Relaxed structures from a DFT study of Sc on Co's site at the basal ⟨a⟩ edge dislocation in Co (P63/mmc)

They can include metastable forms and reference structures, such as a clean host or a free molecule. Learned potentials proposed many of the starting structures, and made any amorphous part.

The defect in the dipole's cell (Co743Sc, net moment 1231 μB), relaxed in RPBE with the first 506 atoms held:
744
Lattice="39.1538 0 0 0.0682 24.4975 2.1788 0 0 8.7151" pbc="T T T"
Co 9.427 5.296 0.511
Co 12.111 5.293 0.528
Co 4.012 5.225 0.642
Co 6.728 5.303 0.561
Co 14.832 5.261 0.603
Co 38.115 0.956 0.746
Co 1.569 1.085 0.725
Co 4.181 1.202 0.7
Co 14.694 1.227 0.691
Co 6.795 1.272 0.68
Co 9.428 1.291 0.673
Co 12.07 1.279 0.676
Co 25.227 4.828 0.71
Co 27.77 4.785 0.712
Co 30.311 4.782 0.713
Co 32.853 4.818 0.712
Co 22.678 4.904 0.705
Co 35.397 4.888 0.71
Co 20.113 5.01 0.694
Co 37.952 4.985 0.704
Co 1.378 5.101 0.686
Co 17.511 5.135 0.667
Co 35.516 0.841 0.763
Co 5.88 9.446 0.857
Co 10.704 9.447 0.927
Co 8.297 9.457 0.914
Co 13.114 9.45 0.887
Co 8.098 3.301 1.234
Co 10.758 3.294 1.22
Co 2.815 3.167 1.345
Co 16.056 3.208 1.316
Co 5.452 3.277 1.287
Co 13.414 3.287 1.257
Co 31.605 2.765 1.446
Co 34.178 2.823 1.438
Co 36.756 2.914 1.421
Co 0.197 3.033 1.391
Co 18.688 3.068 1.37
Co 26.546 6.84 1.409
Co 29.05 6.818 1.407
Co 31.555 6.834 1.409
Co 24.046 6.899 1.417
Co 34.058 6.886 1.416
Co 21.556 6.989 1.432
Co 36.555 6.968 1.428
Co 39.034 7.077 1.449
Co 31.516 10.929 1.363
Co 33.972 10.98 1.388
Co 36.426 11.074 1.426
Co 36.335 15.195 1.408
Co 19.091 7.109 1.463
Co 2.326 7.209 1.496
Co 16.668 7.256 1.538
Co 38.873 11.199 1.466
Co 2.159 11.333 1.507
Co 16.831 11.371 1.524
Co 38.774 15.333 1.453
Co 2.073 15.455 1.482
Co 4.541 15.55 1.504
Co 7.018 15.61 1.521
Co 9.498 15.634 1.53
Co 11.977 15.621 1.527
Co 14.454 15.571 1.511
Co 4.726 7.351 1.606
Co 4.603 11.448 1.552
Co 7.053 11.51 1.598
Co 9.497 11.519 1.625
Co 11.937 11.513 1.614
Co 14.385 11.471 1.573
Co 7.105 7.394 1.748
Co 14.284 7.38 1.679
Co 9.499 7.357 1.81
Co 11.901 7.366 1.789
Co 8.084 5.301 2.708
Co 10.768 5.293 2.689
Co 13.466 5.29 2.739
Co 2.685 5.163 2.847
Co 16.184 5.202 2.819
Co 5.364 5.279 2.782
Co 24.104 8.946 2.848
Co 26.58 8.887 2.831
Co 29.059 8.865 2.824
Co 31.539 8.88 2.83
Co 34.017 8.931 2.846
Co 33.962 13.03 2.791
Co 36.408 13.135 2.837
Co 36.248 17.255 2.838
Co 36.815 0.895 2.934
Co 0.264 1.021 2.915
Co 2.875 1.147 2.892
Co 5.487 1.244 2.867
Co 16.001 1.18 2.883
Co 8.109 1.286 2.854
Co 10.75 1.288 2.852
Co 13.384 1.26 2.861
Co 26.499 4.802 2.89
Co 29.041 4.779 2.891
Co 31.582 4.795 2.891
Co 34.124 4.849 2.89
Co 23.953 4.862 2.887
Co 36.673 4.933 2.886
Co 0.084 5.042 2.875
Co 21.398 4.954 2.88
Co 18.818 5.07 2.862
Co 21.639 9.041 2.872
Co 36.488 9.019 2.867
Co 38.945 9.135 2.894
Co 19.189 9.169 2.905
Co 2.234 9.27 2.934
Co 38.848 13.268 2.879
Co 2.138 13.397 2.919
Co 16.854 13.429 2.932
Co 38.682 17.392 2.898
Co 2 17.507 2.923
Co 4.494 17.596 2.936
Co 14.507 17.618 2.94
Co 6.996 17.656 2.944
Co 9.501 17.681 2.947
Co 12.005 17.668 2.946
Co 1.774 21.559 2.94
Co 4.356 21.657 2.92
Co 6.929 21.723 2.91
Co 12.077 21.736 2.91
Co 14.652 21.68 2.919
Co 9.502 21.751 2.907
Co 34.22 0.796 2.95
Co 16.754 9.315 2.956
Co 4.665 9.403 2.997
Co 14.325 9.43 3.032
Co 4.591 13.5 2.958
Co 14.402 13.522 2.971
Co 7.047 13.562 2.987
Co 9.499 13.581 2.998
Co 11.949 13.57 2.994
Co 35.703 21.3 3.024
Co 38.328 21.434 2.974
Co 9.501 9.449 3.107
Co 7.091 9.462 3.068
Co 11.908 9.45 3.091
Co 6.774 3.299 3.437
Co 9.428 3.297 3.399
Co 12.088 3.293 3.412
Co 1.503 3.099 3.549
Co 17.375 3.14 3.523
Co 4.133 3.23 3.496
Co 14.736 3.26 3.465
Co 32.892 2.789 3.622
Co 35.466 2.864 3.609
Co 38.051 2.971 3.586
Co 27.798 6.824 3.586
Co 30.302 6.821 3.586
Co 22.799 6.94 3.602
Co 25.295 6.865 3.591
Co 32.807 6.855 3.591
Co 35.308 6.923 3.6
Co 20.319 7.046 3.622
Co 37.798 7.02 3.615
Co 1.109 7.141 3.646
Co 32.744 10.949 3.552
Co 35.2 11.022 3.585
Co 37.65 11.134 3.625
Co 35.12 15.127 3.555
Co 37.553 15.265 3.612
Co 0.845 15.397 3.647
Co 3.142 19.59 3.646
Co 5.689 19.667 3.643
Co 8.231 19.712 3.642
Co 10.772 19.718 3.642
Co 13.314 19.685 3.644
Co 36.955 23.383 3.635
Co 0.411 23.512 3.613
Co 3.012 23.633 3.595
Co 5.606 23.722 3.579
Co 13.402 23.739 3.573
Co 15.998 23.662 3.589
Co 8.2 23.768 3.565
Co 10.802 23.773 3.561
Co 17.873 7.18 3.671
Co 3.531 7.281 3.721
Co 0.939 11.266 3.665
Co 18.051 11.304 3.68
Co 3.38 11.396 3.708
Co 15.61 11.429 3.727
Co 3.305 15.506 3.672
Co 15.69 15.533 3.68
Co 5.779 15.585 3.692
Co 8.258 15.627 3.706
Co 10.738 15.632 3.709
Co 13.216 15.601 3.699
Co 37.147 19.369 3.677
Co 0.583 19.487 3.654
Co 34.343 23.275 3.661
Co 15.473 7.331 3.782
Co 5.828 11.487 3.755
Co 8.277 11.519 3.794
Co 10.717 11.517 3.803
Co 13.16 11.499 3.775
Co 5.916 7.396 3.861
Co 13.095 7.382 3.925
Co 8.299 7.373 3.97
Co 10.701 7.354 3.988
Co 6.728 5.302 4.919
Co 9.427 5.296 4.868
Co 12.111 5.294 4.886
Co 14.694 1.227 5.049
Co 6.795 1.272 5.037
Co 9.428 1.291 5.031
Co 12.07 1.279 5.034
Co 1.378 5.101 5.043
Co 17.511 5.135 5.024
Co 4.011 5.226 4.999
Co 14.831 5.261 4.96
Co 25.342 8.911 5.017
Co 27.82 8.871 5.004
Co 30.299 8.868 5.004
Co 32.779 8.901 5.016
Co 22.87 8.989 5.038
Co 35.254 8.971 5.035
Co 35.186 13.076 4.993
Co 37.628 13.2 5.037
Co 35.048 17.182 4.961
Co 35.516 0.841 5.121
Co 38.115 0.956 5.104
Co 1.569 1.085 5.083
Co 4.181 1.202 5.058
Co 25.227 4.828 5.067
Co 27.77 4.785 5.07
Co 30.311 4.782 5.07
Co 32.853 4.818 5.07
Co 22.678 4.904 5.063
Co 35.397 4.888 5.068
Co 20.113 5.01 5.052
Co 37.952 4.985 5.061
Co 20.412 9.102 5.065
Co 37.719 9.074 5.058
Co 1.014 9.201 5.09
Co 17.97 9.241 5.106
Co 3.45 9.34 5.14
Co 0.915 13.334 5.078
Co 3.363 13.453 5.117
Co 15.628 13.481 5.131
Co 37.459 17.326 5.054
Co 0.76 17.452 5.092
Co 3.245 17.555 5.109
Co 5.744 17.63 5.119
Co 13.257 17.647 5.123
Co 8.248 17.673 5.125
Co 10.753 17.679 5.126
Co 0.477 21.499 5.134
Co 3.067 21.612 5.108
Co 5.642 21.695 5.093
Co 8.215 21.742 5.087
Co 10.789 21.749 5.087
Co 13.364 21.713 5.092
Co 5.88 9.446 5.214
Co 15.539 9.382 5.171
Co 13.114 9.45 5.245
Co 5.819 13.536 5.153
Co 8.274 13.576 5.174
Co 10.724 13.579 5.176
Co 13.175 13.552 5.164
Co 37.018 21.367 5.176
Co 10.704 9.447 5.285
Co 8.297 9.457 5.272
Co 5.452 3.278 5.645
Co 8.099 3.301 5.591
Co 10.759 3.294 5.577
Co 13.414 3.287 5.615
Co 0.197 3.033 5.748
Co 18.688 3.068 5.727
Co 2.815 3.167 5.703
Co 16.056 3.208 5.674
Co 31.516 10.929 5.72
Co 33.972 10.98 5.746
Co 6.902 23.75 5.75
Co 9.5 23.775 5.739
Co 12.103 23.761 5.744
Co 31.605 2.765 5.803
Co 34.178 2.823 5.795
Co 36.756 2.914 5.778
Co 26.546 6.84 5.767
Co 29.05 6.818 5.765
Co 31.555 6.834 5.767
Co 24.046 6.899 5.774
Co 34.058 6.886 5.774
Co 21.556 6.989 5.789
Co 36.555 6.968 5.786
Co 19.091 7.109 5.82
Co 39.034 7.077 5.806
Co 36.426 11.074 5.784
Co 38.873 11.199 5.823
Co 36.335 15.195 5.766
Co 38.774 15.333 5.81
Co 2.073 15.455 5.839
Co 38.447 19.429 5.842
Co 1.865 19.542 5.828
Co 4.416 19.633 5.823
Co 6.96 19.694 5.821
Co 9.501 19.72 5.82
Co 12.043 19.706 5.822
Co 14.587 19.655 5.824
Co 35.649 23.324 5.827
Co 38.261 23.447 5.803
Co 1.712 23.575 5.783
Co 4.309 23.683 5.766
Co 14.7 23.706 5.76
Co 2.326 7.209 5.854
Co 16.668 7.256 5.895
Co 2.159 11.333 5.865
Co 4.603 11.448 5.91
Co 16.831 11.371 5.882
Co 14.385 11.471 5.93
Co 4.541 15.55 5.861
Co 7.018 15.61 5.879
Co 9.498 15.634 5.888
Co 11.977 15.621 5.884
Co 14.454 15.571 5.869
Co 35.831 19.305 5.878
Co 4.726 7.352 5.964
Co 14.284 7.38 6.036
Co 7.053 11.51 5.956
Co 9.497 11.519 5.982
Co 11.937 11.513 5.972
Co 7.105 7.393 6.106
Co 11.901 7.366 6.147
Co 9.498 7.357 6.167
Co 10.768 5.293 7.047
Co 5.364 5.28 7.14
Co 8.084 5.301 7.065
Co 13.467 5.29 7.097
Co 33.962 13.03 7.148
Co 2.875 1.147 7.249
Co 5.487 1.244 7.225
Co 16.001 1.18 7.24
Co 8.109 1.286 7.211
Co 10.75 1.288 7.21
Co 13.385 1.26 7.218
Co 26.499 4.802 7.247
Co 29.041 4.779 7.249
Co 31.582 4.795 7.249
Co 34.124 4.849 7.248
Co 23.953 4.862 7.244
Co 36.673 4.933 7.244
Co 0.084 5.042 7.233
Co 21.398 4.954 7.237
Co 18.818 5.07 7.22
Co 2.685 5.163 7.205
Co 16.184 5.202 7.176
Co 24.104 8.946 7.205
Co 26.58 8.887 7.188
Co 29.059 8.865 7.181
Co 31.539 8.88 7.188
Co 34.017 8.931 7.204
Co 21.639 9.041 7.229
Co 36.488 9.019 7.225
Co 36.408 13.135 7.194
Co 38.848 13.268 7.237
Co 36.248 17.255 7.195
Co 34.22 0.796 7.308
Co 36.815 0.895 7.292
Co 0.264 1.021 7.273
Co 38.945 9.135 7.252
Co 19.189 9.169 7.262
Co 2.234 9.27 7.291
Co 16.754 9.314 7.314
Co 2.138 13.397 7.276
Co 16.854 13.429 7.289
Co 4.591 13.5 7.315
Co 14.402 13.522 7.328
Co 7.047 13.562 7.345
Co 38.682 17.392 7.256
Co 2 17.507 7.28
Co 4.494 17.596 7.293
Co 14.507 17.618 7.297
Co 6.996 17.656 7.302
Co 9.501 17.681 7.305
Co 12.005 17.668 7.304
Co 38.328 21.434 7.332
Co 1.774 21.558 7.298
Co 4.356 21.658 7.278
Co 6.929 21.723 7.268
Co 12.077 21.736 7.267
Co 14.652 21.68 7.276
Co 9.502 21.751 7.265
Co 4.665 9.403 7.354
Co 14.325 9.43 7.389
Co 7.091 9.461 7.426
Co 11.908 9.45 7.449
Co 9.499 13.581 7.356
Co 11.949 13.57 7.351
Co 35.703 21.3 7.382
Co 9.501 9.449 7.464
Co 6.773 3.299 7.794
Co 9.428 3.296 7.756
Co 12.088 3.293 7.769
Co 14.736 3.26 7.823
Co 38.051 2.971 7.944
Co 1.503 3.099 7.906
Co 17.375 3.14 7.881
Co 4.133 3.23 7.853
Co 27.798 6.824 7.944
Co 30.302 6.821 7.944
Co 25.295 6.865 7.948
Co 32.807 6.855 7.948
Co 32.744 10.949 7.909
Co 35.2 11.022 7.943
Co 35.12 15.127 7.912
Co 5.605 23.722 7.937
Co 13.402 23.739 7.93
Co 15.998 23.662 7.947
Co 8.2 23.768 7.922
Co 10.802 23.773 7.919
Co 32.892 2.789 7.979
Co 35.466 2.864 7.967
Co 22.799 6.94 7.959
Co 35.308 6.923 7.958
Co 20.319 7.046 7.98
Co 37.798 7.02 7.973
Co 1.109 7.141 8.003
Co 17.873 7.18 8.028
Co 37.65 11.134 7.982
Co 0.939 11.266 8.022
Co 18.051 11.304 8.037
Co 37.553 15.265 7.969
Co 0.845 15.397 8.005
Co 3.305 15.506 8.03
Co 15.69 15.532 8.037
Co 5.779 15.585 8.049
Co 37.147 19.368 8.035
Co 0.583 19.487 8.012
Co 3.142 19.59 8.003
Co 5.689 19.667 8
Co 8.231 19.712 7.999
Co 10.772 19.718 8
Co 13.314 19.685 8.001
Co 34.343 23.275 8.018
Co 36.955 23.383 7.993
Co 0.411 23.512 7.971
Co 3.012 23.633 7.953
Co 3.531 7.281 8.078
Co 15.473 7.33 8.139
Co 3.38 11.396 8.066
Co 15.61 11.429 8.085
Co 5.828 11.487 8.112
Co 13.16 11.5 8.132
Co 8.258 15.627 8.063
Co 10.738 15.632 8.067
Co 13.216 15.601 8.056
Co 5.916 7.397 8.218
Co 8.276 11.519 8.152
Co 10.717 11.517 8.16
Co 8.298 7.372 8.327
Co 10.701 7.354 8.346
Co 13.095 7.382 8.282
Co 35.186 13.076 9.35
Co 35.048 17.182 9.318
Co 25.342 8.911 9.374
Co 27.82 8.871 9.362
Co 30.299 8.868 9.361
Co 32.779 8.901 9.373
Co 22.87 8.989 9.395
Co 35.254 8.971 9.392
Co 20.412 9.102 9.423
Co 37.719 9.074 9.416
Co 1.014 9.201 9.448
Co 37.628 13.2 9.395
Co 0.915 13.334 9.435
Co 37.459 17.326 9.411
Co 0.76 17.452 9.449
Co 5.642 21.695 9.45
Co 8.215 21.742 9.444
Co 10.789 21.749 9.444
Co 13.364 21.713 9.449
Co 17.97 9.241 9.464
Co 3.45 9.34 9.498
Co 15.539 9.382 9.529
Co 3.363 13.453 9.475
Co 5.819 13.536 9.511
Co 15.628 13.481 9.489
Co 8.274 13.576 9.531
Co 10.724 13.579 9.534
Co 13.175 13.551 9.521
Co 3.245 17.555 9.466
Co 5.744 17.63 9.477
Co 13.257 17.647 9.48
Co 8.248 17.673 9.482
Co 10.753 17.679 9.484
Co 37.018 21.367 9.533
Co 0.477 21.499 9.492
Co 3.066 21.612 9.465
Co 1.712 23.575 10.14
Co 4.309 23.683 10.124
Co 6.902 23.75 10.108
Co 14.7 23.706 10.117
Co 9.5 23.776 10.097
Co 12.103 23.761 10.102
Co 35.831 19.305 10.236
Co 38.447 19.429 10.2
Co 1.865 19.542 10.185
Co 4.416 19.632 10.18
Co 6.96 19.694 10.178
Co 9.501 19.72 10.178
Co 12.043 19.706 10.179
Co 14.587 19.655 10.181
Co 35.649 23.324 10.184
Co 38.261 23.447 10.16
Co 19.925 0.988 0.742
Co 17.308 1.122 0.717
Co 27.732 0.748 0.798
Co 30.333 0.733 0.793
Co 25.128 0.77 0.779
Co 32.927 0.765 0.779
Co 22.531 0.873 0.765
Co 33.904 15.072 1.34
Co 23.883 2.838 1.434
Co 26.455 2.774 1.445
Co 29.034 2.755 1.448
Co 21.294 2.942 1.408
Co 26.616 10.931 1.364
Co 29.066 10.916 1.357
Co 24.16 10.989 1.39
Co 21.709 11.094 1.433
Co 21.814 15.218 1.412
Co 19.268 11.232 1.478
Co 19.375 15.362 1.458
Co 16.922 15.483 1.488
Co 26.684 17.092 2.597
Co 29.081 17.137 2.555
Co 31.478 17.104 2.595
Co 26.628 12.976 2.75
Co 29.07 12.977 2.728
Co 31.512 12.98 2.749
Co 24.261 17.023 2.734
Co 33.855 17.119 2.716
Co 24.178 13.028 2.795
Co 21.731 13.149 2.836
Co 21.902 17.292 2.839
Co 21.226 0.922 2.928
Co 18.615 1.056 2.908
Co 19.295 13.3 2.886
Co 19.465 17.419 2.898
Co 16.996 17.534 2.924
Co 17.229 21.589 2.933
Co 26.426 0.749 2.973
Co 29.034 0.73 2.974
Co 31.632 0.743 2.964
Co 23.834 0.812 2.954
Co 22.491 21.291 3.015
Co 19.829 21.468 2.964
Co 27.755 21.203 3.123
Co 30.431 21.203 3.116
Co 33.075 21.208 3.073
Co 25.121 21.297 3.162
Co 27.873 15.042 3.436
Co 30.278 15.038 3.439
Co 27.843 10.918 3.538
Co 30.29 10.919 3.537
Co 25.461 15.032 3.487
Co 32.692 15.039 3.486
Co 25.17 2.803 3.619
Co 27.745 2.757 3.624
Co 30.321 2.756 3.625
Co 22.59 2.884 3.6
Co 19.995 3.001 3.569
Co 22.932 11.036 3.591
Co 25.388 10.956 3.554
Co 20.487 11.16 3.635
Co 23.014 15.116 3.565
Co 20.593 15.294 3.615
Co 15.856 19.616 3.646
Co 21.213 23.405 3.626
Co 18.598 23.547 3.605
Co 18.149 15.427 3.653
Co 34.501 19.244 3.73
Co 20.983 19.397 3.668
Co 18.407 19.518 3.651
Co 26.48 23.246 3.681
Co 29.109 23.214 3.684
Co 31.738 23.223 3.679
Co 23.819 23.299 3.662
Co 23.619 19.222 3.813
Co 31.798 19.192 3.81
Co 26.539 19.196 3.915
Co 29.146 19.197 3.862
Co 27.881 17.125 4.738
Co 30.284 17.126 4.745
Co 25.472 17.138 4.792
Co 32.669 17.096 4.826
Co 27.85 12.977 4.913
Co 30.29 12.977 4.914
Co 32.737 12.997 4.948
Co 25.402 12.999 4.951
Co 22.955 13.086 5
Co 20.514 13.225 5.039
Co 23.086 17.162 4.979
Co 30.336 0.733 5.147
Co 25.13 0.778 5.139
Co 32.929 0.766 5.136
Co 22.526 0.866 5.119
Co 19.92 0.991 5.096
Co 17.307 1.123 5.074
Co 18.075 13.367 5.087
Co 20.684 17.352 5.054
Co 18.232 17.481 5.092
Co 15.752 17.579 5.111
Co 18.521 21.533 5.122
Co 15.937 21.64 5.102
Co 27.733 0.736 5.154
Co 34.392 21.245 5.225
Co 21.134 21.399 5.158
Co 23.78 21.247 5.269
Co 26.448 21.216 5.333
Co 29.112 21.214 5.297
Co 31.76 21.2 5.275
Co 26.665 15.037 5.624
Co 29.074 15.047 5.613
Co 31.483 15.033 5.637
Co 26.616 10.931 5.721
Co 29.066 10.917 5.715
Co 24.161 10.988 5.747
Co 24.246 15.086 5.695
Co 33.906 15.071 5.699
Co 23.881 2.837 5.79
Co 26.458 2.774 5.802
Co 29.034 2.754 5.803
Co 21.294 2.941 5.765
Co 21.709 11.095 5.791
Co 19.268 11.232 5.836
Co 21.805 15.205 5.775
Co 19.373 15.361 5.815
Co 16.921 15.483 5.846
Co 19.685 19.46 5.834
Co 17.128 19.57 5.826
Co 25.143 23.242 5.847
Co 22.516 23.352 5.817
Co 19.901 23.481 5.792
Co 17.295 23.61 5.775
Co 33.151 19.204 5.949
Co 22.268 19.319 5.863
Co 27.791 23.227 5.859
Co 30.427 23.216 5.861
Co 33.044 23.243 5.851
Co 25.062 19.229 5.966
Co 27.826 19.2 6.025
Co 30.466 19.198 6.02
Co 26.671 17.106 6.921
Co 29.075 17.144 6.916
Co 31.476 17.106 6.952
Co 24.173 13.032 7.149
Co 26.634 12.981 7.104
Co 29.071 12.98 7.089
Co 31.512 12.98 7.107
Co 33.855 17.119 7.074
Co 24.298 17.153 7.069
Co 21.732 13.154 7.2
Co 19.295 13.298 7.242
Co 21.895 17.27 7.198
Co 26.429 0.746 7.324
Co 29.04 0.74 7.329
Co 31.634 0.747 7.322
Co 23.828 0.809 7.306
Co 21.222 0.932 7.286
Co 18.614 1.059 7.265
Co 19.465 17.421 7.256
Co 16.995 17.534 7.281
Co 19.815 21.473 7.316
Co 17.226 21.59 7.289
Co 33.076 21.21 7.43
Co 22.417 21.342 7.365
Co 25.114 21.177 7.525
Co 27.811 21.218 7.477
Co 30.445 21.211 7.468
Co 25.456 15.011 7.819
Co 30.279 15.04 7.796
Co 32.692 15.04 7.844
Co 27.87 15.056 7.798
Co 19.994 3.003 7.928
Co 27.842 10.919 7.895
Co 30.29 10.919 7.894
Co 22.934 11.036 7.947
Co 25.389 10.955 7.909
Co 23.031 15.146 7.912
Co 25.17 2.799 7.976
Co 27.745 2.757 7.982
Co 30.322 2.758 7.984
Co 22.59 2.884 7.958
Co 20.488 11.161 7.992
Co 20.595 15.288 7.976
Co 18.15 15.426 8.01
Co 23.54 19.262 7.996
Co 20.962 19.397 8.022
Co 18.403 19.518 8.008
Co 15.855 19.616 8.004
Co 26.465 23.234 8.018
Co 29.11 23.222 8.044
Co 31.739 23.226 8.037
Co 23.829 23.3 7.995
Co 21.204 23.418 7.987
Co 18.595 23.55 7.963
Co 26.551 19.196 8.103
Co 34.502 19.244 8.087
Co 29.151 19.213 8.207
Co 31.799 19.195 8.166
Co 25.491 16.978 9.14
Co 30.273 17.123 9.099
Co 27.855 17.178 9.104
Co 32.663 17.098 9.184
Co 25.406 12.991 9.305
Co 27.853 12.974 9.268
Co 30.29 12.978 9.272
Co 32.737 12.997 9.305
Co 22.949 13.085 9.349
Co 23.108 17.197 9.317
Co 20.513 13.228 9.399
Co 18.075 13.367 9.445
Co 20.688 17.35 9.41
Co 18.234 17.481 9.449
Co 15.752 17.578 9.469
Co 21.111 21.408 9.521
Co 18.518 21.534 9.482
Co 15.937 21.64 9.46
Co 31.761 21.201 9.634
Co 34.392 21.245 9.583
Co 26.535 21.301 9.625
Co 23.691 21.36 9.553
Co 29.134 21.224 9.658
Co 24.239 15.048 10.05
Co 26.67 15.022 9.996
Co 31.482 15.033 9.994
Co 29.072 15.052 9.963
Co 17.294 23.611 10.133
Co 22.231 19.322 10.21
Co 19.684 19.459 10.194
Co 17.126 19.57 10.184
Co 25.143 23.231 10.205
Co 27.809 23.247 10.228
Co 30.434 23.225 10.222
Co 33.045 23.244 10.209
Co 22.499 23.368 10.187
Co 19.895 23.487 10.153
Sc 25.064 19.235 10.29
Co 33.157 19.204 10.305
Co 27.907 19.213 10.399
Co 30.471 19.196 10.376
